Relaxed structures from a DFT study of a vacancy of O next to a vacancy of Zr in ZrO2 (P21/c); on the O site with 3 Zr at a mean 2.09 Å

They can include metastable forms, forms that only their symmetry keeps from distorting, and reference structures, such as a clean host or a free molecule. Many lattices were held, and may come from another functional. Learned potentials proposed many of the starting structures, and made any amorphous part.

A supercell with the defect (95 O and 47 Zr atoms, charge -1, net moment 1 μB), relaxed in HSE06:
142
Lattice="-4.2917 -10.4497 -5.2508 4.2917 -10.4497 5.2508 -11.1685 5.2249 5.2802" pbc="T T T"
Zr -3.387 -10.231 -3.721
O -4.941 -9.11 -2.736
O -4.49 -11.787 -2.507
O -4.501 -6.574 -2.479
O -2.589 -14.745 -1.864
O -7.767 -9.527 -1.855
O -2.622 -9.552 -1.824
O -2.646 -4.311 -1.835
Zr -6.082 -10.665 -1.553
Zr -6.047 -5.434 -1.518
Zr -3.794 -13.29 -1.11
Zr -8.956 -8.069 -1.084
Zr -3.811 -8.066 -1.08
O -2.125 -17.362 -0.767
O -7.283 -12.154 -0.776
O -2.126 -12.128 -0.773
O -12.411 -6.949 -0.773
O -2.117 -6.949 -0.792
O -7.253 -6.922 -0.735
O -0.239 -9.175 -0.152
O -0.197 -19.633 -0.121
O -5.396 -14.374 -0.13
O -0.217 -14.41 -0.126
O -10.504 -9.182 -0.084
O -5.392 -9.181 -0.106
O -10.552 -3.968 -0.129
O -0.223 -3.961 -0.119
O -5.412 -3.948 -0.122
O -4.946 -11.728 0.087
O -10.078 -6.499 0.124
O -4.915 -6.491 0.145
O -4.837 -1.403 0.263
O -3.04 -14.003 0.758
O -8.145 -8.757 0.814
O -13.346 -3.504 0.823
O -8.194 -3.524 0.757
O -3.025 -3.537 0.799
O -3.042 -8.769 0.861
Zr -1.354 -18.075 1.099
Zr -6.506 -12.855 1.096
Zr -11.641 -7.616 1.12
Zr -6.462 -7.607 1.099
Zr -1.321 -7.619 1.127
Zr -11.66 -2.378 1.136
Zr -6.441 -2.361 1.122
Zr -1.35 -2.39 1.095
Zr -1.337 -12.786 1.151
Zr -4.178 -10.377 1.44
Zr -4.237 -15.449 1.509
Zr 0.879 -15.435 1.542
Zr -9.398 -4.99 1.513
Zr -4.223 -4.974 1.523
Zr 0.901 -5.009 1.529
Zr -4.276 0.214 1.477
Zr -9.39 -10.229 1.56
Zr 0.848 -10.245 1.571
O -7.703 -6.13 1.838
O -2.54 -6.113 1.842
O -2.531 -0.908 1.846
O -2.567 -16.611 1.876
O -2.629 -11.444 1.868
O -7.66 -11.322 1.854
O -12.845 -6.131 1.856
O -7.721 -0.932 1.861
O -0.522 -8.968 2.44
O -5.826 -14.37 2.493
O -0.719 -14.367 2.509
O -10.94 -9.1 2.532
O -10.963 -3.875 2.505
O -5.808 -3.862 2.516
O -0.658 -3.874 2.509
O -0.006 -11.91 2.589
O -5.84 1.319 2.552
O -5.369 -11.839 2.733
O -5.415 -9.168 2.686
O -10.502 -6.565 2.745
O -5.349 -17.052 2.752
O -10.498 -11.775 2.794
O -5.414 -6.553 2.764
O -0.2 -6.499 2.769
O -10.533 -1.33 2.773
O -5.387 -1.33 2.806
O -8.621 -14.778 3.437
O -3.462 -14.723 3.403
O -8.573 -9.516 3.427
O 1.715 -9.546 3.412
O -8.634 -4.296 3.393
O -8.623 0.926 3.399
O -3.503 -4.344 3.452
Zr -6.928 -15.939 3.708
Zr -12.067 -5.448 3.746
Zr -6.97 -5.414 3.722
Zr -1.764 -5.44 3.726
Zr -12.083 -10.681 3.772
Zr -6.898 -10.677 3.752
Zr -12.122 -0.206 3.758
Zr -6.929 -0.215 3.756
Zr -4.733 -13.338 4.144
Zr 0.413 -13.181 4.13
Zr 0.444 -8.113 4.146
Zr -9.829 -13.276 4.184
Zr -9.843 -8.048 4.174
Zr -9.848 -2.828 4.186
Zr -4.697 -2.829 4.172
Zr -9.841 2.389 4.179
Zr -4.777 -7.904 4.281
O -2.953 -7.045 4.385
O -8.105 -12.154 4.478
O 2.204 -12.166 4.456
O -8.116 -6.928 4.483
O -8.139 -1.693 4.493
O -3.156 -11.955 4.594
O -6.245 -3.969 5.148
O -6.286 -9.17 5.181
O -0.996 -9.061 5.274
O -10.949 -6.48 5.333
O -10.938 -11.726 5.414
O -5.786 -11.721 5.385
O -5.788 -6.499 5.394
O -0.67 -6.443 5.371
O -10.945 -1.27 5.405
O -5.799 -1.274 5.416
O -10.928 3.95 5.405
O -3.887 -8.815 5.949
O 1.344 -8.818 6.013
O -9.049 -3.528 6.031
O -9.042 1.693 6.048
O -9.08 -8.722 6.07
O -3.926 -3.494 6.074
Zr -2.145 -7.693 6.328
Zr -7.406 -7.613 6.405
Zr -7.384 -2.399 6.377
Zr -5.117 -10.236 6.801
Zr -5.102 -4.994 6.824
O -8.566 -11.335 7.107
O -8.504 -6.081 7.1
O -3.411 -6.146 7.067
O -8.554 -0.909 7.128
O -6.684 -9.1 7.793
O -6.654 -3.861 7.789
O -6.2 -6.566 8.026
Zr -7.785 -5.442 9.006
